Relaxed structures from a DFT study of an O vacancy near the interface of amorphous Al2O3 on amorphous InGa3Zn2O8

They can include metastable forms and reference structures, such as a clean host or a free molecule. Learned potentials proposed many of the starting structures, and made any amorphous part.

A periodic cell (Al104Ga60In20O315Zn40, charge +2), relaxed in HSE06:
539
Lattice="11 11 0 -11 11 0 0 0 25.3497" pbc="T T T"
Ga -2.627 3.974 0.218
O -3.144 9.36 0.216
O 7.858 9.35 0.209
O 0.278 9.915 0.284
Ga -2.685 14.909 0.263
O 0.258 20.879 0.269
In 2.507 3.902 0.417
In 2.528 14.891 0.406
O -5.418 7.188 0.646
Zn -3.516 11.287 0.648
O 5.578 7.185 0.651
Zn 7.54 11.295 0.706
Zn -7.446 11.684 0.68
Zn 3.591 11.677 0.687
Ga -1.423 9.094 0.932
Ga -5.477 16.242 0.943
Ga 5.534 16.238 0.939
Ga -1.432 20.068 0.922
Ga 3.446 7.34 0.97
Ga 3.431 18.332 0.986
O -2.052 5.524 1.128
O 3.671 5.467 1.122
O -2.07 16.48 1.1
O 3.677 16.463 1.109
In -0.018 6.2 1.237
O 1.518 7.723 1.171
O -5.212 14.198 1.198
O 5.798 14.185 1.192
In -0.032 17.181 1.241
O 1.503 18.705 1.172
O -2.036 2.884 1.588
O -2.003 13.852 1.612
O 0.314 0.985 1.728
Zn -0.086 2.877 1.654
O -7.733 10.114 1.742
O 3.275 10.118 1.749
O -8.047 13.308 1.677
O 2.977 13.302 1.677
Zn -0.058 13.883 1.691
O 0.355 12 1.757
Zn -9.576 9.686 1.881
Zn 1.434 9.679 1.902
O -2.023 10.546 2.132
O 8.97 10.529 2.135
O -4.727 11.354 2.177
O 6.276 11.353 2.192
O 0.736 4.48 2.338
O -1.122 7.808 2.332
O 0.746 15.493 2.343
O -1.135 18.78 2.32
Ga -4.962 13.094 2.608
Ga 6.048 13.099 2.612
O -7.066 7.817 2.746
O 3.94 7.82 2.741
Zn -2.717 17.396 2.743
O -5.018 5.529 2.767
Zn -2.695 6.431 2.76
O -5.01 16.528 2.768
O -3.764 8.015 3.067
O 7.241 8.005 3.063
Ga -0.72 11.382 3.136
Ga 10.274 11.378 3.135
Zn -2.329 3.687 3.275
Ga -5.388 7.3 3.327
Ga 5.613 7.299 3.328
Zn -2.302 14.644 3.306
Ga -7.154 9.889 3.452
Ga 3.853 9.887 3.457
In -3.715 10.018 3.455
In 7.284 10.006 3.468
Ga -8.18 13.026 3.462
Ga 2.829 13.023 3.462
O 0.371 9.844 3.601
O 0.362 20.836 3.585
O 0.948 6.738 3.881
O -3.729 13.433 3.938
O -6.351 13.546 3.851
O 7.28 13.451 3.937
O 4.656 13.552 3.853
Zn -6.225 15.582 3.889
Zn 4.777 15.585 3.896
O 0.947 17.741 3.892
Ga -0.291 8.085 3.971
Ga -0.303 19.079 3.957
Ga 1.26 4.83 4.072
O -8.141 11.363 4.134
O 2.875 11.363 4.147
Ga 1.267 15.836 4.078
O -0.996 1.839 4.276
O -2.311 5.258 4.296
Zn 2.805 7.14 4.268
O -1.002 12.845 4.276
O -2.309 16.241 4.284
Zn 2.802 18.148 4.288
O -5.582 9.764 4.381
O 5.422 9.751 4.386
O 1.754 2.965 4.58
O 3.105 5.218 4.649
O 1.76 13.97 4.571
O 3.108 16.223 4.66
O -2.375 10.671 4.942
O 8.62 10.68 4.942
O -8.042 8.924 5.011
O 2.962 8.913 5.008
O -5.853 7.229 5.147
O 5.152 7.218 5.147
Zn -9.41 10.334 5.107
Zn 1.605 10.33 5.118
Ga -2.695 12.512 5.211
Ga 8.308 12.527 5.207
Ga -5.517 13.459 5.552
Ga 5.484 13.467 5.556
O -5.094 15.265 5.601
O 5.912 15.271 5.609
O -0.97 19.035 5.637
O -0.941 8.034 5.659
O 0.529 4.715 5.819
O 0.529 15.714 5.82
Zn -0.296 2.92 5.856
Zn -0.298 13.926 5.856
Ga 4.616 8.847 5.957
Ga -6.389 8.857 5.958
O -4.352 12.167 6.126
O 6.647 12.171 6.117
In -3.183 4.991 6.202
In -3.197 15.993 6.186
Zn 4.806 5.853 6.402
Zn 4.822 16.862 6.405
O -2.244 2.871 6.49
In 2.439 3.865 6.511
O -2.248 13.871 6.476
In 2.446 14.878 6.511
Zn -0.234 6.341 6.613
Zn -0.251 17.349 6.585
In -1.883 9.577 6.702
In 9.113 9.586 6.697
O 0.623 10.299 6.726
O -6.948 13.448 6.732
O 4.05 13.452 6.732
O 0.594 21.311 6.705
O -6.456 10.443 6.988
O 4.547 10.441 6.981
O -3.894 9.176 7.242
O 7.099 9.181 7.239
O 0.955 2.488 7.45
Ga -4.687 10.817 7.377
Ga 6.317 10.826 7.37
O 0.965 13.491 7.434
O -1.826 16.746 7.448
O -1.812 5.74 7.471
O 1.305 18.085 7.506
O -4.677 6.012 7.647
O 1.304 7.071 7.571
O -4.693 17.008 7.648
O 3.625 5.086 7.722
Zn 1.527 11.64 7.743
O 3.636 16.1 7.726
O 4.229 8.048 7.759
O -6.766 8.051 7.769
Ga 0.866 8.778 7.832
Zn -9.487 11.626 7.756
Ga 0.855 19.782 7.8
O -2.138 11.276 8.057
O 8.85 11.278 8.072
Ga -6.554 12.924 8.44
Ga 4.446 12.922 8.437
In -2.964 13.221 8.444
O -0.885 8.927 8.527
In 8.041 13.228 8.473
O -0.89 19.915 8.5
Zn 2.913 6.708 8.695
Ga -7.127 9.782 8.662
Ga 3.876 9.78 8.651
O -4.875 12.164 8.697
O 6.124 12.164 8.699
Zn 2.899 17.727 8.656
In -4.803 7.819 8.775
In 6.173 7.823 8.765
O -8.945 9.517 8.934
O -7.85 11.744 8.884
O 3.151 11.734 8.875
Ga -5.551 15.828 8.937
Ga 5.463 15.833 8.938
O 2.075 9.482 8.976
O -3.866 3.996 9.076
O -3.876 14.987 9.061
Ga 0.362 2.748 9.22
Zn -2.201 5.142 9.24
Ga 0.381 13.746 9.206
Zn -2.219 16.137 9.213
O -1.357 3.223 9.533
O -1.347 14.221 9.481
O -5.512 9.689 9.63
O 5.468 9.691 9.645
O 4.5 14.298 9.645
O 0.253 0.879 9.703
O 0.269 11.88 9.692
O -6.511 14.296 9.655
O 1.612 3.954 9.845
Ga -1.385 10.926 9.751
Ga 9.596 10.932 9.768
O 1.639 14.953 9.813
O 4.844 6.291 9.941
Ga -1.485 7.922 9.948
Ga -1.508 18.922 9.914
O -6.099 6.303 9.954
O -3.194 7.291 9.983
O -3.221 18.305 9.96
O -0.866 6.259 10.349
O -0.893 17.259 10.297
Zn 1.938 11.041 10.355
Zn -9.072 11.068 10.36
Zn -4.692 11.239 10.55
O -2.764 12 10.547
Zn 6.289 11.25 10.565
O 8.221 12.001 10.566
O 2.203 17.936 10.63
Ga 3.082 3.337 10.828
O 2.244 6.904 10.751
Ga 3.098 14.347 10.823
O -1.207 9.492 11.017
O -1.245 20.476 11.003
In 0.785 16.451 11.089
In 0.781 5.414 11.185
O -8.011 9.839 11.354
O 2.948 9.832 11.423
O 2.455 12.758 11.531
O -8.553 12.759 11.563
In -1.854 13.617 11.587
In -1.865 2.58 11.667
Ga 4.299 6.402 11.722
Zn -3.272 17.326 11.706
Ga 4.415 17.39 11.731
Zn -3.187 6.306 11.756
O -0.033 14.591 11.915
Ga 2.212 19.318 11.889
O -0.023 3.53 11.995
Ga 2.19 8.318 11.999
O 3.576 15.673 12.031
O 3.511 4.66 12.053
O -5.659 12.022 12.055
O 5.329 12.043 12.083
O -2.816 15.47 12.067
O -2.781 4.457 12.175
O -4.943 6.915 12.424
O 5.981 6.956 12.364
Zn -7.314 11.183 12.544
Zn 3.695 11.174 12.571
O -0.69 12.142 12.805
Ga 1.105 12.537 12.813
Ga -1.175 20.083 12.844
O -0.692 1.092 12.867
Ga 1.092 1.541 12.859
Ga -1.17 9.125 12.861
O -2.508 7.857 12.982
O 3.499 18.491 12.98
O -2.543 18.824 12.985
O 0.631 19.34 12.965
O 3.461 7.469 13.072
O 0.601 8.336 13.057
O 0.738 16.668 13.216
O 0.617 5.632 13.3
Ga -4.82 12.898 13.384
Ga 6.195 12.864 13.437
Ga -4.262 8.245 13.544
Ga 6.676 8.257 13.501
O -9.005 11.071 13.565
O 1.993 11.113 13.598
O 8.035 13.103 13.631
O -2.964 13.169 13.62
O -5.019 14.703 13.624
Al 0.114 15.097 13.602
Al 0.057 4.035 13.704
O 6.011 14.671 13.733
Al -3.183 15.109 13.744
Zn 4.088 4.131 13.776
O -4.402 10.044 13.783
O 6.526 10.042 13.794
Zn 4.157 15.181 13.761
Al -3.155 4.088 13.86
O 1.326 13.884 14.011
O 1.303 2.854 14.104
Al 0.77 18.069 14.224
Al 0.696 7.03 14.303
O 9.706 9.993 14.443
O -1.332 10.097 14.448
Ga -1.542 12.032 14.532
O -1.413 15.165 14.505
O -1.442 4.005 14.623
Ga 9.445 11.927 14.597
O -3.528 16.63 14.676
O -3.474 5.612 14.821
Al -7.209 7.529 14.797
Al 3.718 7.494 14.9
O 4.238 16.728 15.03
O 4.213 5.679 15.068
O -5.2 7.632 15.112
O 5.783 7.606 15.09
O -7.573 9.305 15.13
O 3.366 9.311 15.143
O -5.531 12.358 15.065
O 5.505 12.369 15.15
Al -8.958 10.456 15.193
Al 2.028 10.503 15.226
O 2.077 6.75 15.311
O -0.682 7.286 15.341
Al 6.464 10.844 15.332
Al -4.556 10.871 15.285
O 2.134 17.834 15.268
O -0.62 18.244 15.265
O 3.342 3.417 15.534
O 3.298 14.462 15.523
Al -5.102 16.793 15.516
Al -2.187 17.458 15.534
Al -5.088 5.809 15.646
Al -2.245 6.517 15.815
O -0.484 13.017 15.805
Al 1.526 13.588 15.781
O -0.443 1.883 15.912
Al 1.448 2.484 15.876
Al 2.561 5.092 15.919
Al -1.017 9.003 15.885
O 8.064 11.36 15.911
O -3.015 11.597 15.924
Al 2.594 16.184 15.865
Al -1.015 19.946 15.922
O 0.869 15.352 15.976
O -2.692 8.281 16.145
O 0.666 9.687 16.08
O -8.681 11.949 16.073
O 2.262 12.023 16.104
O -2.69 19.123 16.079
O 0.7 20.611 16.051
O 0.883 4.252 16.157
Al -6.187 13.642 16.191
Al 4.813 13.721 16.194
Al -0.87 14.775 16.266
Al -1.124 3.555 16.413
O -4.938 14.948 16.411
O -5.205 9.837 16.526
O 5.768 9.78 16.528
O 5.846 15.15 16.52
Al 6.633 8.198 16.712
Al -4.377 8.242 16.789
Al -6.87 9.374 16.78
Al 4.098 9.36 16.778
O -2.081 16.09 16.764
O -2.85 2.857 16.959
O -1.948 5.166 16.956
O 4.079 7.641 16.996
O -6.811 7.668 17.077
O -4.202 6.401 17.173
O -4.368 17.348 17.181
Al -3.612 4.401 17.38
Al -3.721 15.694 17.391
Al 8.034 12.195 17.479
O -8.098 10.159 17.641
O 2.918 10.225 17.628
Al -3.008 11.813 17.624
O 2.775 16.342 17.615
O 2.72 5.278 17.653
O -6.607 12.902 17.697
O 4.328 12.991 17.694
O 1.611 2.497 17.833
Al 1.178 9.621 17.823
O 1.508 13.668 17.819
Al 1.167 20.555 17.797
Al -8.267 11.991 17.943
Al 2.712 12.043 17.948
O -1.099 14.269 18.053
O -0.731 20.025 18.124
O -0.623 3.443 18.238
Al 2.949 6.956 18.16
O 1.505 7.948 18.241
O -0.676 9.096 18.217
Al 3.014 18.013 18.188
O 1.467 18.855 18.216
Al 1.252 4.318 18.256
O 6.585 11.618 18.317
O 6.951 8.532 18.444
O -4.448 11.532 18.439
Al 1.523 15.387 18.42
O -4.065 8.536 18.526
O -1.541 11.691 18.473
O 9.433 11.78 18.473
Al -0.075 12.839 18.52
O 0.17 16.508 18.53
Al -0.008 1.778 18.567
O 0.213 5.723 18.589
O -10.071 11.15 18.606
O 0.978 11.272 18.575
Al -0.161 18.291 18.926
Al -1.436 5.05 18.968
Al -3.653 6.822 18.963
Al -0.142 7.418 18.971
Al -1.493 15.878 18.99
O -1.918 17.716 19.024
Al -3.653 17.899 19
O -3.416 4.781 19.096
O -1.91 6.855 19.09
O -3.414 15.64 19.079
Al 5.201 12.55 19.219
Al 9.563 10.214 19.33
Al -5.827 12.49 19.283
Al 6.452 10.06 19.394
Al -1.418 10.173 19.439
O -6.301 9.299 19.605
O 4.79 9.339 19.6
Al -4.584 9.904 19.651
O -7.577 11.884 19.69
O 3.453 11.932 19.686
O 3.574 6.781 19.782
O 3.536 17.772 19.829
O 1.94 4.239 20.048
O -4.958 6.429 20.111
O 6.059 6.379 20.075
O 6.046 13.891 20.14
O 2.048 15.255 20.135
O 8.055 10.071 20.196
O 0.514 12.962 20.226
O -4.967 13.821 20.199
O 0.532 1.861 20.278
O -2.914 10.18 20.285
Al -9.951 11.115 20.489
Al 1.086 11.203 20.471
Al 6.241 15.681 20.537
Al -6.042 7.807 20.622
Al 4.978 7.805 20.609
O -8.864 9.68 20.587
O 2.16 9.758 20.568
O 5.788 11.44 20.609
Al -4.818 15.62 20.554
O 0.275 18.353 20.646
O -1.135 4.706 20.693
O 0.266 7.504 20.69
Al -7.185 10.413 20.701
Al 3.852 10.435 20.674
O -5.297 11.385 20.682
O -1.116 15.629 20.699
Al 3.005 5.471 20.801
O -0.437 10.365 20.826
O -0.491 21.272 20.782
Al 3.069 16.504 20.932
Al 1.37 3.033 21.225
Al 1.415 14.006 21.27
O 4.428 4.56 21.374
O -4.626 8.741 21.355
O 4.49 15.582 21.425
Al 0.134 5.826 21.548
Al 1.796 8.171 21.532
O 6.365 8.564 21.495
Al 6.666 12.783 21.477
Al 1.791 19.116 21.543
Al -4.345 12.693 21.575
Al 0.149 16.752 21.594
O 1.897 6.267 21.913
O -7.318 8.221 21.884
O 3.675 8.258 21.851
Al 7.7 9.553 21.862
O -3.721 4.864 22.033
Al -3.286 9.664 21.951
O 8.338 13.329 21.969
O -2.673 13.364 21.963
O -3.753 15.871 22.03
O 1.898 17.25 22.002
Al -2.048 4.188 22.143
Al -2.09 15.198 22.13
O -9.929 11.35 22.281
O 1.113 11.487 22.257
O -8.267 13.433 22.252
O 2.801 13.448 22.259
O 0.501 3.995 22.391
O 0.55 14.988 22.413
O -7.062 10.909 22.509
O 4.003 10.928 22.471
Al -0.27 10.247 22.629
Al -0.309 21.142 22.597
Al -6.815 14.359 22.66
Al 4.252 14.361 22.675
O -1.831 20.004 22.699
O -1.112 6.065 22.781
O -1.809 9.119 22.76
O 7.191 11.083 22.81
O -3.892 11.153 22.819
O -1.164 16.936 22.811
O -5.324 13.437 22.871
O 5.72 13.406 22.851
O 0.911 8.883 23.041
O 0.867 19.775 23.027
Al -8.478 11.817 23.05
Al 2.591 11.828 23.05
O -5.891 6.436 23.325
O 5.053 6.406 23.341
Al -4.337 5.776 23.428
Al -4.386 16.772 23.428
Al -1.657 7.506 23.545
Al -6.723 7.923 23.489
Al 4.274 7.928 23.454
Al -5.578 10.835 23.514
Al 5.464 10.82 23.507
Al 8.517 12.34 23.456
Al -1.687 18.431 23.55
Al -2.281 12.693 23.568
O -1.688 3.783 23.933
O 10.005 11.444 23.867
O -0.927 11.569 23.902
O -1.671 14.579 23.925
O -3.345 7.145 23.982
O -3.367 18.103 24.009
Al 0.079 3.973 24.063
O -5.507 9.146 24.061
O 5.478 9.143 24.079
Al 0.099 14.96 24.08
O -6.92 14.479 24.421
O 4.129 14.478 24.425
O 2.96 8.04 24.621
O 2.956 19.033 24.636
O 2.163 11.549 24.695
O -8.879 11.554 24.704
O -4.301 4.613 24.824
Al 1.13 8.418 24.782
Al -5.269 13.588 24.772
Al 5.776 13.565 24.78
O -4.318 15.596 24.813
Al 1.112 19.374 24.78
O 5.166 11.845 24.904
O -5.841 11.852 24.928
O -3.438 12.947 24.892
O 7.578 12.88 24.857
O 0.96 5.15 25.013
O -0.653 7.731 24.991
Al -4.349 8.199 25.031
Al 6.644 8.196 25.033
O 0.954 16.161 25.008
O -0.672 18.682 24.98
O 0.529 2.589 25.059
O 0.609 13.613 25.094
Al 0.412 0.745 25.221
Al 0.472 11.766 25.257
